Relaxed structures from a DFT study of W on In's site next to interstitial O in InGaZnO4 (P2/m)

They can include metastable forms and reference structures, such as a clean host or a free molecule. Learned potentials proposed many of the starting structures, and made any amorphous part.

A periodic cell (Ga24In23O97WZn24, charge +1), relaxed in r2SCAN:
169
Lattice="-9.5138 3.2959 -8.5977 -2.0024 -9.8877 8.5977 -7.7605 6.5918 8.5977" pbc="T T T"
O -11.449 4.944 -5.45
O -8.595 3.286 -5.299
In -10.692 0.002 -4.568
In -10.515 3.287 -4.321
In -7.591 1.67 -4.233
O -6.659 -0.193 -3.33
O -9.59 1.501 -3.327
O -12.408 3.299 -3.305
O -8.817 -1.637 -2.944
Zn -12.433 -0.003 -1.315
Zn -6.668 -0.039 -1.342
Ga -9.559 1.579 -1.332
Zn -12.45 3.287 -1.323
Zn -6.709 3.277 -1.251
Zn -12.465 6.592 -1.34
Ga -15.32 8.281 -1.255
Ga -3.798 1.646 -1.223
Ga -9.582 4.913 -1.233
O -10.435 -3.232 -1.117
Ga -9.441 -1.647 -1.063
O -10.441 -0.065 -1.104
O -10.459 3.225 -1.103
O -4.714 0 -1.039
O -7.724 1.588 -1.045
O -13.461 1.645 -0.939
O -13.457 4.939 -0.942
O -7.595 -1.645 -0.715
O -15.317 4.962 0.84
O -9.527 -4.919 0.874
O -3.816 -1.668 0.896
O -9.543 1.62 0.892
O -3.771 1.637 0.912
O -9.58 4.915 0.896
O -15.339 8.293 0.879
O -12.517 -3.287 0.998
O -9.536 -1.65 0.962
O -12.532 0.007 1.006
O -1.003 0.014 0.987
O -12.558 3.304 1.049
O -6.813 3.271 0.985
O -6.788 -3.352 1.083
O -6.771 0.038 1.105
O -12.588 6.591 1.073
Ga -13.442 -1.644 1.218
Ga -1.959 -1.624 1.162
Ga -13.487 4.943 1.218
Zn -16.322 6.609 1.232
Zn -10.557 -6.541 1.316
Ga -7.723 -4.94 1.319
Zn -10.559 -3.306 1.329
Ga -7.648 -1.651 1.279
Zn -10.572 0.002 1.329
Zn -4.802 -0.002 1.306
Ga -13.457 1.648 1.26
Ga -7.717 1.636 1.262
Zn -10.575 3.256 1.285
Zn -4.822 -3.309 1.351
O -2.009 -1.583 3.113
O -7.705 4.942 3.143
O -7.747 -4.948 3.23
O -13.449 -1.649 3.156
O -7.716 -1.64 3.198
O -13.414 1.62 3.205
O -7.724 1.673 3.189
O -15.763 3.318 3.192
O -13.582 4.935 3.196
O -15.756 6.567 3.186
O -13.453 8.273 3.186
O -10.609 -3.308 3.296
O -4.929 -3.253 3.325
O -10.611 -0.005 3.295
O -4.863 0.011 3.293
O -10.623 3.298 3.266
O -4.866 3.292 3.261
O -10.632 6.582 3.257
O -17.355 4.947 3.404
W -15.528 4.942 4.183
In -6.786 -6.597 4.335
In -9.658 -4.942 4.347
In -12.519 -3.304 4.286
In -6.801 -3.274 4.344
In -15.392 -1.65 4.253
In -9.646 -1.646 4.302
In -3.923 -1.63 4.328
In -12.497 -0.018 4.327
In -6.763 0.021 4.298
In -9.647 1.659 4.287
In -3.875 1.651 4.28
In -12.509 3.306 4.299
In -6.756 3.309 4.298
In -9.634 4.948 4.261
In -12.527 6.579 4.257
In -4.019 -4.938 4.369
In -15.336 1.623 4.373
O -17.359 1.806 5.239
O -2.903 -6.587 5.272
O -14.424 -3.293 5.28
O -8.691 -3.28 5.345
O -2.896 -3.296 5.29
O -14.41 -0.033 5.311
O -8.669 0.014 5.3
O -8.668 3.308 5.291
O -14.425 3.501 5.264
O -5.839 -8.26 5.434
O -8.672 -6.593 5.36
O -11.586 -4.964 5.423
O -11.557 -1.676 5.428
O -11.551 1.654 5.431
O -5.809 1.662 5.427
O -11.543 4.959 5.395
O -5.876 -4.941 5.468
O -5.833 -1.623 5.454
Zn -8.698 0.014 7.25
Ga -17.312 1.718 7.235
Zn -8.696 3.297 7.246
Zn -2.91 -6.572 7.262
Zn -8.708 -3.29 7.321
Zn -14.477 0.003 7.313
Zn -14.44 3.33 7.266
Ga -11.572 4.943 7.339
Zn -8.681 6.606 7.271
Ga -5.821 -4.943 7.415
Ga -11.594 -1.654 7.369
Ga -5.804 -1.645 7.391
O -18.205 0.073 7.444
Ga -11.592 1.646 7.371
Ga -5.805 1.663 7.361
O -12.503 -0.016 7.504
O -15.48 1.691 7.46
O -12.488 3.313 7.484
O -3.944 -8.221 7.644
O -6.725 -6.6 7.592
O -3.96 -4.941 7.65
O -12.497 -3.318 7.564
O -6.73 -3.291 7.585
O -6.745 0.006 7.584
O -6.735 3.33 7.551
O -9.736 -4.945 7.666
O -15.479 -1.662 7.672
O -9.726 -1.608 7.701
O -9.7 1.654 7.724
O -9.709 4.936 7.682
O -11.644 1.645 9.396
O -5.785 -4.945 9.525
O -11.602 -1.64 9.489
O -5.784 -1.649 9.506
O -8.804 -3.306 9.602
O -14.597 0.027 9.589
Ga -3.925 -8.228 9.804
Ga -9.725 -4.955 9.804
Ga -9.743 -1.661 9.766
Ga -15.496 -1.64 9.832
O -8.799 -0.004 9.801
Zn -6.811 0.017 9.838
Ga -9.778 1.655 9.786
O -8.789 3.308 9.767
Zn -6.818 -6.609 9.883
Zn -12.601 -3.308 9.871
Zn -6.82 -3.29 9.9
Zn -12.612 0.009 9.922
O -10.183 1.666 11.639
O -9.794 -1.714 11.709
O -6.848 -3.266 11.879
O -12.688 -0.024 11.894
In -8.944 0 12.6
In -8.762 -3.284 12.873
In -11.693 -1.662 12.904
O -10.667 -3.296 13.885
O -7.802 -4.926 13.994
